Relaxed structures from a DFT study of these cases:
- N on Si's site with added H near the interface of HfO2/SiO2 on Si0.75Ge0.25(001) strained to Si
- N on Si's site near the interface of HfO2/SiO2 on Si0.75Ge0.25(001) strained to Si

They can include metastable forms and reference structures, such as a clean host or a free molecule. Learned potentials proposed many of the starting structures, and made any amorphous part.

A periodic cell (Ge22H5Hf33NO130Si99, charge -2), relaxed in r2SCAN:
290
Lattice="10.8885 0 0 0 10.8885 0 1.0626 -0.3853 38.1647" pbc="T T T"
O 2.843 2.768 0.041
O 8.31 8.138 0.093
Si 4.045 3.869 0.217
Si 9.472 9.278 0.197
Si 1.597 1.754 0.329
Si 1.997 7.069 0.298
Si 4.067 9.396 0.279
Si 7.204 6.989 0.403
Si 7.498 1.812 0.488
Si 9.14 3.58 0.483
Ge 2.829 0.065 1.544
Si 0.24 8.149 1.495
Si 8.508 0.059 1.627
Si 5.673 2.787 1.601
Si 3.07 5.512 1.63
Ge 5.588 8.191 1.628
Ge 8.303 5.4 1.733
Ge 0.07 2.766 1.759
Si 4.297 1.392 2.939
Ge 1.563 4.22 2.996
Si 9.808 6.804 2.963
Si 1.516 9.53 2.968
Ge 7.019 9.626 2.969
Si 6.91 4.1 3.132
Si 4.335 6.809 3.103
Si 9.761 1.302 3.164
Ge 8.405 8.178 4.349
Si 5.617 0.059 4.373
Ge 2.936 2.748 4.363
Si 8.342 2.721 4.422
Si 0.209 5.521 4.43
Si 2.908 8.199 4.359
Si 0.246 -0.037 4.462
Si 5.649 5.482 4.514
Si 4.278 9.554 5.744
Si 1.574 1.375 5.789
Si 6.984 1.376 5.764
Si 4.258 4.12 5.796
Si 9.737 4.11 5.763
Si 7.042 6.849 5.816
Si 1.566 6.865 5.765
Si 9.742 9.531 5.788
Si 2.932 0.021 7.133
Si 0.203 2.745 7.147
Ge 5.618 2.73 7.148
Si 8.432 5.506 7.15
Si 5.655 8.221 7.149
Ge 8.369 0.016 7.163
Ge 2.906 5.499 7.181
Ge 11.07 8.159 7.19
Si 4.257 1.343 8.523
Si 9.768 1.384 8.549
Si 1.516 4.118 8.548
Ge 7.036 4.155 8.503
Si 4.315 6.872 8.544
Si 9.725 6.816 8.629
Si 7.01 9.533 8.571
Ge 1.561 9.572 8.579
Si 2.91 2.748 9.836
Si 5.639 0.016 9.888
Ge 8.374 2.729 9.929
Si 5.663 5.517 9.881
Si 11.049 0.017 9.971
Si 11.09 5.455 9.987
Ge 2.964 8.193 10.004
Si 8.353 8.193 9.985
Si 4.461 3.95 11.142
Si 1.607 1.379 11.204
Si 6.766 1.553 11.249
Si 9.682 4.127 11.328
Si 6.996 6.803 11.33
Si 4.366 9.603 11.34
Si 1.606 6.764 11.375
Si 9.618 9.622 11.407
N 5.633 2.796 11.736
Ge 11.065 2.663 12.558
Ge 3.092 0.214 12.664
H 5.929 3.102 12.701
Si 3.123 5.372 12.653
Si 11.09 8.205 12.72
Si 8.144 0.167 12.799
Ge 8.285 5.419 12.803
Ge 5.681 8.187 12.761
Ge 1.655 4.007 13.888
Si 1.683 9.621 13.871
Si 9.724 1.357 14.072
Si 9.757 6.824 14.098
Si 4.272 6.816 14.17
Si 4.505 1.375 14.276
Si 6.965 4.034 14.31
Ge 6.995 9.567 14.368
Si 11.026 5.211 15.231
Si 0.524 0.176 15.29
Si 2.683 2.391 15.268
Si 3.232 8.66 15.338
Si 8.781 3.062 15.378
Si 5.938 5.769 15.482
Si 4.972 10.319 15.504
Si 8.267 7.882 15.622
O 1.453 1.424 15.806
O 9.997 4.081 15.9
O 7.002 6.919 15.979
H 0.91 5.864 16.317
O 3.042 3.295 16.596
O 8.279 2.225 16.718
O 11.172 10.211 16.697
O 2.421 8.549 16.82
O 5.149 5.431 16.897
H 5.282 10.527 16.955
O 8.929 8.121 17.136
Si 1.269 9.335 17.653
Si 2.605 3.385 18.129
O 6.491 3.543 18.114
Si 7.892 2.732 18.184
O 10.047 5.932 18.173
O 1.087 3.986 18.3
Si 5.325 4.654 18.274
Si 9.791 7.521 18.361
O 11.214 8.281 18.457
O 2.701 1.918 18.791
O 9.228 3.5 18.755
O 3.842 4.22 18.811
Si 10.517 4.515 18.814
O 1.993 10.257 18.794
O 7.495 1.497 19.139
O 5.945 5.578 19.472
Si 2.071 0.732 19.651
O 8.993 7.724 19.811
O 0.559 1.231 20.03
O 6.668 10.065 20.148
Si 7.538 0.54 20.411
O 10.737 4.788 20.4
O 9.122 0.22 20.649
O 2.908 0.537 21.03
Si 6.37 5.168 20.969
Si 10.401 1.007 21.206
O 7.815 4.527 21.284
Si 9.184 7.969 21.395
Hf 5.993 8.772 21.442
O 5.273 4.13 21.606
O 6.354 6.634 21.697
O 7.063 1.208 21.802
O 3.239 5.737 21.834
O 10.337 8.941 21.793
Hf 9.718 4.45 21.966
O 10.044 2.397 22.053
O 4.144 8.212 22.073
O 7.832 8.539 22.219
O 2.828 3.124 22.324
Si 3.874 4.339 22.348
O 9.32 6.565 22.267
O 1.542 7.682 22.317
O 11.074 0.27 22.493
Si 3.003 7.164 22.537
O 5.409 10.237 22.726
Hf 3.126 1.011 22.923
O 11.277 4.793 23.314
Hf 0.689 9.221 23.291
Hf 7.564 6.601 23.488
O 2.585 9.937 23.456
Hf 6.572 0.826 23.676
O 4.89 1.923 23.723
O 1.587 1.797 23.908
O 3.83 4.565 24.013
O 6.452 4.973 23.992
Hf 10.429 1.527 24.099
O 8.845 4.845 24.129
O 8.403 1.963 24.163
O 3.33 7.175 24.214
O 5.867 7.579 24.226
Hf 1.833 3.808 24.333
Hf 4.439 9.165 24.275
O 11.449 7.815 24.827
Hf 10.414 6.019 24.883
O 8.709 7.435 24.947
O 10.623 10.59 24.89
O 6.21 10.122 25.047
Hf 5.024 5.895 25.149
O 3.71 0.313 25.225
Hf 7.494 3.582 25.17
O 10.985 3.049 25.419
O 1.361 5.463 25.628
O 6.566 1.65 25.694
Hf 4.52 2.176 25.85
O 2.7 2.998 26.069
O 5.575 3.988 26.111
Hf 2.142 7.299 26.168
O 3.703 8.748 26.187
O 6.684 6.254 26.491
O 3.742 6 26.673
O 8.59 9.755 26.68
O 9.777 5.981 26.765
Hf 6.799 -0.257 26.904
Hf 8.282 7.571 26.935
Hf 10.51 10.402 26.941
O 1.445 0.756 27.013
O 1.269 9.104 27.028
O 7.984 3.739 27.066
Hf 3.017 10.456 27.054
O 9.915 1.433 27.197
Hf 0.928 2.696 27.31
O 4.686 0.89 27.511
O 6.486 8.8 27.713
Hf 6.496 4.898 28.05
O 1.93 6.887 28.231
O 9.961 7.932 28.174
O 7.256 1.118 28.345
O 10.378 3.897 28.357
Hf 8.864 2.479 28.53
O 2.221 3.78 28.48
O 4.881 3.68 28.646
Hf 3.371 5.454 28.655
O 8.012 6.152 28.709
Hf 9.944 5.839 28.898
O 5.211 6.383 29.008
O 2.758 9.701 29.027
O 10.606 10.318 29.031
Hf 0.821 8.495 29.131
Hf 5.58 1.867 29.345
O 0.911 1.851 29.507
Hf 5.752 8.318 29.539
O 7.284 3.45 29.557
O 5.397 10.474 29.815
O 3.712 1.492 30.047
O 11.052 6.921 30.268
O 9.264 1.864 30.428
Hf 2.344 2.955 30.353
O 2.883 5.102 30.541
O 7.369 8.192 30.518
Hf 10.885 0.473 30.737
Hf 3.594 10.349 30.674
O 9.523 4.648 30.887
O 4.391 8.457 31.044
O 0.902 9.344 31.043
O 5.835 2.489 31.387
Hf 7.912 3.225 31.545
O 1.933 0.836 31.753
O 1.038 3.666 31.807
Si 10.559 4.483 32.106
Si 7.696 8.387 32.088
O 3.486 3.363 32.222
O 7.058 4.915 32.216
Hf 11.149 7.85 32.295
O 9.865 0.078 32.43
O 2.375 7.194 32.411
O 9.155 7.823 32.351
O 7.448 9.934 32.463
Hf 2.494 5.165 32.615
Si 4.818 2.584 32.663
O 7.786 1.686 32.774
O 11.217 5.793 32.772
O 6.484 7.574 32.902
O 3.196 9.819 32.854
O 4.248 1.097 33.027
Si 8.391 0.23 33.074
Si 2.734 0.458 33.142
O 4.709 5.926 33.087
Hf 4.037 7.933 33.111
O 9.734 3.568 33.202
Si 6.359 5.92 33.237
O 5.428 3.305 33.991
O 11.177 8.712 34.077
O 1.908 0.765 34.457
O 2.427 5.178 34.574
O 7.171 5.822 34.646
O 8.243 0.049 34.695
Si 9.959 3.419 34.868
O 3.398 7.59 34.963
O 11.489 2.868 35.19
O 8.762 2.492 35.393
O 9.621 4.902 35.398
O 9.241 7.456 35.373
O 3.468 2.533 35.452
Si 5.096 2.787 35.524
Si 10.739 8.128 35.513
O 6.17 1.547 35.646
Si 1.939 1.949 35.58
Si 8.473 6.048 35.61
Si 2.422 6.43 35.599
Si 7.783 1.224 35.709
O 11.799 6.957 35.854
O 5.436 3.787 36.762
O 10.806 9.203 36.753
O 1.849 1.261 37.037
O 2.83 5.863 37.063
O 7.861 5.974 37.106
O 8.11 0.766 37.206
H 5.777 9.581 37.229
H 10.686 3.623 37.319
O 4.017 7.912 37.952

A periodic cell (Ge22H5Hf33NO130Si99, charge -2), relaxed in r2SCAN:
290
Lattice="10.8885 0 0 0 10.8885 0 1.0626 -0.3853 38.1647" pbc="T T T"
O 2.851 2.757 0.035
O 8.324 8.12 0.09
Si 4.054 3.855 0.22
Si 9.483 9.262 0.203
Si 1.606 1.741 0.327
Si 2.009 7.053 0.299
Si 4.081 9.377 0.275
Si 7.214 6.975 0.405
Si 7.515 1.791 0.487
Si 9.154 3.56 0.478
Ge 2.841 0.047 1.534
Si 0.253 8.132 1.496
Si 8.523 0.04 1.635
Si 5.685 2.76 1.587
Si 3.078 5.496 1.635
Ge 5.6 8.176 1.63
Ge 8.314 5.379 1.726
Ge 0.08 2.748 1.761
Si 4.313 1.37 2.927
Ge 1.571 4.201 3
Si 9.82 6.78 2.958
Si 1.532 9.514 2.965
Ge 7.035 9.603 2.976
Si 6.923 4.068 3.118
Si 4.347 6.794 3.106
Si 9.781 1.28 3.171
Si 5.632 0.044 4.37
Ge 2.953 2.726 4.353
Si 8.351 2.696 4.42
Si 0.212 5.5 4.433
Ge 8.419 8.146 4.352
Si 2.924 8.191 4.364
Si 5.662 5.449 4.498
Si 0.275 10.833 4.469
Si 1.611 1.361 5.796
Si 6.998 1.354 5.77
Si 4.269 4.099 5.79
Si 9.737 4.084 5.766
Si 7.048 6.801 5.805
Si 1.574 6.851 5.755
Si 9.757 9.512 5.778
Si 4.297 9.55 5.75
Si 0.212 2.716 7.133
Ge 5.624 2.711 7.149
Si 5.676 8.191 7.117
Si 2.988 0.04 7.167
Ge 8.386 -0.016 7.162
Ge 2.91 5.481 7.164
Si 8.414 5.454 7.169
Ge 11.083 8.143 7.183
Si 9.772 1.372 8.543
Si 1.52 4.094 8.525
Si 4.324 6.862 8.51
Si 4.326 1.348 8.597
Ge 7.024 4.094 8.553
Si 9.726 6.786 8.601
Si 7.012 9.493 8.55
Ge 1.584 9.574 8.55
Si 5.778 0.028 9.925
Si 11.08 0.011 9.949
Si 2.93 2.786 9.854
Si 5.644 5.515 9.875
Ge 8.323 2.614 9.974
Si 11.072 5.421 9.959
Ge 2.984 8.199 9.971
Si 8.369 8.162 9.962
Si 1.637 1.382 11.187
Si 4.223 4.232 11.212
Si 9.664 4.066 11.278
Si 1.534 6.828 11.307
Si 7.002 6.775 11.305
Si 4.421 9.598 11.281
Si 9.689 9.56 11.37
Si 6.869 1.416 11.461
H 5.079 3.367 12.059
Ge 11.068 2.645 12.537
Ge 3.206 0.263 12.599
Ge 8.181 5.266 12.747
Si 2.949 5.567 12.674
Ge 5.697 8.174 12.729
Si 11.096 8.196 12.69
Si 8.295 0.018 12.762
Si 1.737 9.655 13.829
Ge 1.593 4.055 13.863
Si 9.699 6.754 14.029
Si 9.765 1.31 14.06
N 5.874 2.503 14.064
Si 4.242 6.898 14.166
Ge 7.046 9.513 14.328
Si 4.585 1.496 14.351
Si 6.82 3.827 14.418
Si 2.704 2.522 15.245
Si 10.945 5.19 15.221
Si 0.594 0.199 15.256
Si 3.275 8.758 15.346
Si 8.766 2.951 15.399
Si 5.817 5.713 15.462
Si 5.084 10.356 15.485
Si 8.242 7.789 15.578
O 1.62 1.387 15.737
O 9.901 4.069 15.883
O 7.065 6.698 15.876
H 0.817 5.851 16.31
O 3.007 3.394 16.601
O 11.216 10.265 16.676
O 8.323 2.133 16.772
O 2.46 8.612 16.82
O 5.076 5.484 16.925
H 5.402 10.571 16.933
O 8.879 8.054 17.1
Si 1.274 9.364 17.643
O 6.508 3.581 17.998
Si 2.598 3.397 18.145
Si 7.883 2.736 18.189
O 10.047 5.926 18.181
O 1.078 3.985 18.329
Si 5.322 4.657 18.267
Si 9.774 7.515 18.333
O 11.19 8.291 18.385
O 2.692 1.902 18.744
O 9.215 3.507 18.766
O 3.859 4.189 18.838
Si 10.508 4.517 18.838
O 1.965 10.254 18.827
O 7.409 1.573 19.197
O 5.966 5.551 19.469
Si 2.071 0.746 19.656
O 8.992 7.741 19.789
O 0.572 1.271 20.047
O 6.661 10.087 20.151
Si 7.529 0.561 20.423
O 10.73 4.797 20.418
O 9.126 0.259 20.59
O 2.922 0.566 21.027
Si 6.37 5.174 20.98
Si 10.393 1.029 21.201
O 7.811 4.531 21.303
Si 9.183 7.98 21.377
Hf 5.989 8.795 21.451
O 5.27 4.14 21.615
O 6.351 6.649 21.686
O 7.095 1.194 21.84
O 3.239 5.75 21.832
O 10.34 8.95 21.768
Hf 9.711 4.46 21.987
O 10.032 2.409 22.059
O 4.139 8.226 22.063
O 7.835 8.554 22.207
O 2.829 3.136 22.331
O 9.314 6.579 22.254
O 1.538 7.691 22.313
Si 3.872 4.354 22.355
O 11.042 0.275 22.49
Si 3 7.177 22.534
O 5.395 10.257 22.735
Hf 3.135 1.022 22.929
O 11.278 4.806 23.321
Hf 0.68 9.229 23.283
O 2.574 9.95 23.449
Hf 7.565 6.619 23.484
Hf 6.574 0.83 23.704
O 4.895 1.939 23.735
O 1.582 1.8 23.899
O 3.825 4.584 24.017
O 6.454 4.992 23.989
Hf 10.425 1.531 24.104
O 8.845 4.859 24.128
O 8.403 1.977 24.179
O 3.328 7.192 24.211
O 5.866 7.596 24.216
Hf 1.832 3.812 24.337
Hf 4.429 9.179 24.28
O 11.449 7.823 24.822
Hf 10.415 6.029 24.89
O 8.709 7.445 24.947
O 10.62 10.593 24.89
Hf 5.026 5.91 25.148
O 6.207 10.125 25.059
O 3.71 0.318 25.222
Hf 7.491 3.595 25.172
O 10.987 3.054 25.42
O 1.361 5.47 25.633
O 6.567 1.657 25.709
Hf 4.522 2.183 25.862
O 2.699 3.002 26.069
O 5.574 3.997 26.103
Hf 2.142 7.305 26.169
O 3.703 8.754 26.19
O 6.684 6.26 26.489
O 3.743 6.009 26.671
O 8.587 9.763 26.685
O 9.776 5.988 26.767
Hf 6.792 -0.256 26.919
Hf 8.281 7.578 26.939
Hf 10.508 10.407 26.943
O 1.444 0.76 27.009
O 1.267 9.107 27.028
O 7.985 3.746 27.066
Hf 3.014 10.46 27.059
O 9.915 1.439 27.198
Hf 0.927 2.699 27.314
O 4.688 0.885 27.513
O 6.488 8.795 27.717
Hf 6.496 4.902 28.05
O 1.932 6.893 28.232
O 9.958 7.937 28.178
O 7.259 1.12 28.353
O 10.378 3.902 28.357
Hf 8.865 2.484 28.533
O 2.223 3.783 28.479
O 4.884 3.675 28.634
Hf 3.368 5.459 28.653
O 8.01 6.157 28.709
Hf 9.942 5.843 28.903
O 5.211 6.38 29.007
O 2.756 9.708 29.028
O 10.607 10.322 29.031
Hf 0.819 8.499 29.134
Hf 5.584 1.872 29.35
O 0.914 1.854 29.503
Hf 5.754 8.313 29.544
O 7.286 3.456 29.558
O 5.401 10.47 29.812
O 3.716 1.492 30.045
O 11.055 6.921 30.267
O 9.269 1.87 30.427
Hf 2.348 2.956 30.354
O 2.891 5.1 30.539
O 7.371 8.184 30.521
Hf 10.889 0.476 30.739
Hf 3.599 10.349 30.675
O 9.525 4.652 30.886
O 4.391 8.456 31.042
O 0.9 9.345 31.044
O 5.836 2.493 31.386
Hf 7.915 3.229 31.548
O 1.936 0.837 31.751
O 1.04 3.667 31.804
Si 10.561 4.484 32.106
Si 7.698 8.385 32.09
O 3.487 3.361 32.224
O 7.059 4.918 32.214
Hf 11.152 7.851 32.301
O 9.866 0.08 32.426
O 2.378 7.193 32.411
O 9.159 7.823 32.353
O 7.45 9.934 32.454
Hf 2.497 5.164 32.617
Si 4.821 2.583 32.665
O 7.787 1.684 32.769
O 11.22 5.793 32.773
O 6.486 7.575 32.906
O 3.197 9.817 32.85
O 4.252 1.093 33.019
Si 8.392 0.229 33.071
Si 2.736 0.456 33.141
O 4.712 5.925 33.087
Hf 4.039 7.931 33.117
O 9.735 3.567 33.199
Si 6.362 5.92 33.239
O 5.435 3.299 33.992
O 11.18 8.71 34.081
O 1.911 0.761 34.454
O 2.432 5.173 34.572
O 7.175 5.818 34.645
O 8.244 0.043 34.689
Si 9.964 3.413 34.868
O 3.4 7.585 34.963
O 11.496 2.865 35.181
O 3.475 2.526 35.447
O 8.769 2.483 35.388
O 9.625 4.896 35.397
O 9.246 7.45 35.371
Si 5.103 2.781 35.527
Si 10.742 8.122 35.517
O 6.179 1.542 35.649
Si 1.945 1.945 35.58
Si 8.477 6.043 35.612
Si 2.425 6.422 35.602
Si 7.792 1.215 35.711
O 11.802 6.948 35.849
O 5.442 3.781 36.763
O 10.815 9.194 36.757
O 1.855 1.255 37.034
O 2.833 5.85 37.062
O 7.865 5.967 37.105
O 8.13 0.747 37.201
H 5.793 9.557 37.224
H 10.707 3.596 37.314
O 4.035 7.888 37.947

A periodic cell (Ge22H5Hf33NO130Si99), relaxed in r2SCAN:
290
Lattice="10.8885 0 0 0 10.8885 0 1.0626 -0.3853 38.1647" pbc="T T T"
O 2.812 2.801 0.087
O 8.282 8.166 0.133
Si 4.023 3.891 0.232
Si 9.453 9.295 0.209
Si 1.571 1.776 0.338
Si 1.973 7.084 0.308
Si 4.04 9.419 0.297
Si 7.182 7.006 0.409
Si 7.475 1.828 0.507
Si 9.114 3.598 0.503
Si 0.215 8.166 1.515
Ge 2.801 0.09 1.56
Si 5.644 2.809 1.622
Ge 5.562 8.206 1.639
Si 8.491 0.075 1.651
Ge 8.274 5.419 1.748
Si 3.044 5.535 1.654
Ge 10.93 2.78 1.776
Si 4.258 1.417 2.957
Ge 1.526 4.241 3.011
Si 9.774 6.823 2.978
Si 1.487 9.557 2.985
Ge 6.988 9.641 2.983
Si 6.878 4.13 3.15
Si 4.305 6.84 3.126
Si 9.738 1.324 3.191
Si 5.585 0.084 4.38
Si 8.305 2.744 4.434
Ge 2.89 2.769 4.387
Si 0.164 5.536 4.446
Si 2.882 8.239 4.382
Ge 8.367 8.189 4.372
Si 0.228 -0.012 4.493
Si 5.617 5.514 4.54
Si 1.538 1.406 5.846
Si 6.95 1.394 5.777
Si 4.231 4.132 5.806
Si 9.679 4.13 5.785
Si 1.533 6.885 5.756
Si 4.25 9.609 5.774
Si 9.709 9.55 5.795
Si 7 6.879 5.864
Ge 8.328 0.029 7.173
Si 2.944 0.091 7.198
Ge 5.588 2.741 7.169
Si 11.006 2.765 7.186
Ge 2.868 5.516 7.161
Si 8.362 5.493 7.197
Ge 11.04 8.175 7.18
Si 5.622 8.288 7.188
Si 1.48 4.135 8.521
Si 4.278 6.89 8.51
Ge 1.53 9.608 8.547
Si 4.268 1.421 8.637
Si 9.656 1.4 8.605
Ge 6.95 4.146 8.587
Si 9.681 6.832 8.603
Si 6.977 9.614 8.639
Si 11.023 0.039 9.944
Si 2.902 2.879 9.878
Si 5.543 5.528 9.906
Si 11.054 5.472 9.935
Ge 2.922 8.206 9.947
Si 8.325 8.198 9.972
Si 5.672 0.127 10.064
Ge 8.238 2.703 10.079
Si 1.596 1.419 11.133
Si 9.704 4.1 11.278
Si 4.255 4.185 11.295
Si 1.514 6.835 11.303
Si 6.95 6.791 11.278
Si 4.369 9.545 11.289
Si 9.671 9.565 11.361
Si 6.948 1.375 11.721
Ge 3.068 0.174 12.518
Ge 11.079 2.655 12.538
H 5.329 3.013 12.459
Si 2.934 5.564 12.645
Ge 8.242 5.341 12.671
Ge 5.677 8.159 12.747
Si 11.074 8.188 12.663
Si 8.372 -0.075 12.92
N 5.979 2.35 13.117
Si 1.727 9.568 13.834
Ge 1.601 4.057 13.872
Si 4.594 1.371 14.036
Si 9.729 6.752 14.014
Si 9.883 1.276 14.091
Si 6.917 3.762 14.099
Si 4.234 6.859 14.166
Ge 7.056 9.397 14.396
Si 2.841 2.539 15.148
Si 10.905 5.144 15.206
Si 0.716 0.172 15.262
Si 8.736 2.846 15.327
Si 5.785 5.554 15.368
Si 3.311 8.745 15.351
Si 5.127 10.394 15.413
O 1.893 1.273 15.572
Si 8.233 7.631 15.588
O 7.134 6.422 15.715
O 9.753 4.072 15.761
H 0.733 5.785 16.328
O 3.133 3.285 16.558
O 8.23 2.093 16.687
O 11.308 10.335 16.709
H 5.347 -0.052 16.82
O 5.117 5.328 16.843
O 2.506 8.638 16.814
O 8.821 7.893 17.107
Si 1.306 9.352 17.669
O 6.541 3.524 18.004
Si 2.642 3.31 18.1
Si 7.907 2.666 18.166
O 1.12 3.913 18.221
O 10.095 5.849 18.19
Si 5.352 4.591 18.257
Si 9.786 7.43 18.338
O 11.182 8.245 18.277
O 2.701 1.814 18.686
O 9.282 3.405 18.651
O 3.88 4.123 18.797
Si 10.561 4.423 18.82
O 1.973 10.184 18.889
O 7.455 1.487 19.149
O 5.972 5.526 19.428
Si 2.092 0.708 19.683
O 9.033 7.702 19.778
O 0.599 1.251 20.052
O 6.687 10.044 20.146
Si 7.556 0.516 20.423
O 10.783 4.656 20.392
O 9.156 0.23 20.585
Si 6.407 5.157 20.949
O 2.964 0.557 21.03
Si 10.415 1.004 21.212
O 7.854 4.502 21.221
Si 9.22 7.958 21.373
Hf 6.015 8.775 21.477
O 5.304 4.132 21.591
O 6.4 6.632 21.648
O 10.386 8.924 21.737
O 7.111 1.173 21.821
O 3.271 5.731 21.82
Hf 9.737 4.431 21.986
O 4.16 8.206 22.03
O 10.044 2.383 22.06
O 9.343 6.547 22.226
O 7.879 8.537 22.203
O 2.871 3.116 22.325
Si 3.909 4.34 22.349
O 1.564 7.667 22.309
O 11.064 0.251 22.494
Si 3.03 7.159 22.525
O 5.408 10.253 22.74
Hf 3.165 1.012 22.946
O 11.306 4.787 23.305
Hf 0.708 9.206 23.28
O 2.599 9.93 23.444
Hf 7.598 6.61 23.48
Hf 6.594 0.823 23.704
O 4.919 1.934 23.742
O 1.605 1.791 23.89
O 3.856 4.576 24.008
O 6.484 4.988 23.977
Hf 10.449 1.514 24.116
O 8.874 4.838 24.104
O 8.423 1.959 24.172
O 3.362 7.185 24.202
O 5.895 7.594 24.181
Hf 1.861 3.805 24.333
Hf 4.449 9.171 24.286
O 11.473 7.803 24.817
Hf 10.441 6.007 24.892
O 8.738 7.426 24.939
O 10.646 10.578 24.893
Hf 5.052 5.904 25.14
O 6.227 10.123 25.059
O 3.724 0.317 25.214
Hf 7.515 3.584 25.172
O 11.011 3.048 25.416
O 1.391 5.457 25.626
O 6.592 1.65 25.709
Hf 4.552 2.179 25.88
O 2.727 2.989 26.059
O 5.598 3.992 26.087
Hf 2.166 7.294 26.171
O 3.723 8.751 26.187
O 6.704 6.258 26.481
O 3.77 6.003 26.665
O 8.609 9.749 26.68
O 9.797 5.975 26.765
Hf 6.827 -0.264 26.923
Hf 8.307 7.566 26.938
Hf 10.528 10.4 26.949
O 1.462 0.756 27.008
O 1.288 9.1 27.026
O 8.004 3.741 27.064
Hf 3.026 10.454 27.061
O 9.929 1.433 27.195
Hf 0.944 2.695 27.318
O 4.696 0.871 27.511
O 6.499 8.8 27.721
Hf 6.515 4.899 28.049
O 1.95 6.883 28.228
O 9.982 7.927 28.174
O 7.27 1.116 28.355
O 10.395 3.897 28.36
Hf 8.882 2.478 28.539
O 2.246 3.77 28.479
O 4.909 3.653 28.61
Hf 3.386 5.45 28.653
O 8.03 6.157 28.703
Hf 9.961 5.838 28.91
O 5.229 6.371 29.008
O 2.776 9.704 29.025
O 10.623 10.315 29.033
Hf 0.839 8.495 29.137
Hf 5.599 1.864 29.366
O 0.923 1.85 29.507
O 7.302 3.455 29.561
Hf 5.765 8.313 29.551
O 5.41 10.473 29.822
O 3.728 1.495 30.055
O 11.07 6.923 30.273
O 9.279 1.866 30.434
Hf 2.352 2.954 30.363
O 2.902 5.098 30.539
O 7.381 8.195 30.528
Hf 10.897 0.474 30.746
Hf 3.605 10.35 30.68
O 9.536 4.655 30.892
O 4.4 8.458 31.049
O 0.921 9.348 31.046
O 5.847 2.496 31.398
Hf 7.926 3.233 31.554
O 1.944 0.847 31.76
O 1.049 3.676 31.814
Si 10.571 4.494 32.114
Si 7.707 8.392 32.099
O 3.496 3.369 32.231
O 7.066 4.918 32.228
Hf 11.16 7.859 32.305
O 9.877 0.082 32.439
O 2.388 7.202 32.42
O 9.168 7.828 32.361
O 7.46 9.939 32.477
Hf 2.509 5.174 32.621
Si 4.828 2.592 32.674
O 7.801 1.694 32.785
O 11.229 5.804 32.781
O 6.493 7.579 32.91
O 3.207 9.829 32.859
O 4.258 1.108 33.045
Si 8.404 0.236 33.086
O 4.715 5.933 33.096
Hf 4.048 7.942 33.122
Si 2.744 0.468 33.15
O 9.742 3.582 33.212
Si 6.365 5.926 33.244
O 5.431 3.317 34.007
O 11.184 8.719 34.092
O 1.915 0.777 34.465
O 2.429 5.187 34.584
O 8.252 0.062 34.711
O 7.173 5.829 34.658
Si 9.963 3.432 34.876
O 3.406 7.598 34.977
O 11.491 2.882 35.209
O 8.77 2.505 35.413
O 9.624 4.912 35.417
O 9.244 7.467 35.396
O 3.472 2.54 35.481
Si 5.098 2.798 35.536
Si 10.742 8.137 35.524
Si 1.939 1.96 35.586
Si 8.474 6.057 35.617
Si 2.425 6.44 35.605
Si 7.789 1.238 35.718
O 6.176 1.565 35.668
O 11.806 6.973 35.88
O 5.425 3.796 36.786
O 10.797 9.211 36.774
O 1.837 1.276 37.05
O 2.828 5.875 37.079
O 7.857 5.987 37.117
O 8.105 0.783 37.227
H 10.67 3.644 37.346
H 5.752 9.609 37.253
O 3.983 7.941 37.985
